Relaxed surfaces of Sr3Ga2O6 (R-3m)

Miller indices refer to the conventional cell with roughly a = 11.7 Å, c = 14.3 Å. A slab's termination, or an adsorbate's site, needn't be the most stable one. Unless it was free, the lattice is the bulk crystal's, which may come from another functional.

A (21-31) slab (18 Ga, 54 O and 27 Sr atoms), relaxed in r2SCAN with the first 36 atoms held:
99
Lattice="8.1185 0 0 -0.0462 18.1397 0 0 0 26.2536" pbc="T T F"
O 1.689 12.227 11.287
O 4.013 17.297 11.333
Ga 2.049 7.846 11.431
O 6.229 3.49 11.604
Sr 6.119 8.231 11.56
O 0.408 8.571 11.674
O 3.692 8.584 11.678
Ga 5.809 17.038 11.678
Ga 2.217 17.297 11.765
O 1.702 3.495 11.985
O 1.671 15.58 12.008
O 6.198 15.347 12.309
Sr 4.052 1.81 12.445
Sr 8.111 1.81 12.445
Sr 4.028 10.88 12.445
Sr 8.088 10.88 12.445
O 1.859 6.412 12.58
O 6.402 0.125 12.904
O 6.386 6.179 12.881
Ga 5.839 4.462 13.125
Ga 2.248 4.721 13.211
O 4.365 13.175 13.211
O 7.649 13.188 13.216
O 1.874 0.13 13.285
Sr 1.938 13.528 13.329
Ga 6.008 13.914 13.458
O 4.044 4.462 13.556
O 6.368 9.532 13.603
O 1.689 11.261 14.18
O 6.383 3.238 14.343
Sr 4.036 7.25 14.261
Sr 8.095 7.25 14.261
Sr 8.072 16.319 14.261
O 1.705 4.967 14.92
O 4.028 10.037 14.967
Ga 2.064 0.586 15.065
O 0.444 15.935 7.701
O 3.722 15.876 7.842
O 4.092 6.695 7.927
Sr 6.155 15.154 7.893
O 5.867 10.5 7.981
Ga 2.057 15.24 8.005
O 1.778 10.671 8.5
Ga 5.63 6.053 8.604
Ga 2.523 6.246 8.692
Sr 3.819 9.413 8.714
O 6.176 4.401 8.768
O 1.552 4.837 8.902
Sr 8.041 18.012 8.934
Sr 7.935 9.385 8.977
Sr 4.047 17.957 9.111
O 2.021 13.868 9.151
O 6.702 7.201 9.397
Ga 5.785 11.677 9.363
O 6.177 13.501 9.441
O 1.937 7.717 9.504
Ga 2.231 12.032 9.561
O 7.654 2.052 9.703
Sr 1.997 2.723 9.729
O 4.397 2.08 9.798
Ga 6.031 2.91 9.849
O 6.212 16.839 9.798
O 4.025 11.791 10.005
O 1.845 0.192 10.254
O 6.484 10.596 10.68
Sr 8.008 5.395 10.766
Sr 4.111 14.267 10.836
Sr 8.078 14.166 10.87
O 3.672 1.382 14.944
O 6.412 14.798 15.009
Sr 6.035 0.834 15.301
Ga 5.804 9.682 15.313
O 0.397 1.28 15.427
Ga 2.265 10.127 15.484
O 5.967 7.801 15.663
O 1.726 8.325 15.653
O 1.649 17.073 15.763
O 1.724 14.222 16.069
Sr 0.066 3.526 16.157
Sr 7.97 12.602 16.176
Sr 4.067 3.259 16.484
O 6.815 10.477 16.546
Sr 3.745 12.807 16.763
Ga 5.905 15.13 16.755
Ga 6.064 6.527 16.949
Ga 2.293 15.767 16.92
O 4.521 5.708 16.972
O 4.105 15.464 17.023
O 6.59 16.838 16.981
O 1.861 10.959 17.092
Sr 2.082 5.858 17.185
O 7.776 6.45 17.378
O 6.044 13.452 17.415
O 5.618 1.563 17.468
O 1.957 3.594 17.524
Sr 0.29 9.143 17.499
Sr 0.323 0.042 17.704
Sr 4.481 17.681 18.178
O 2.117 16.87 18.4
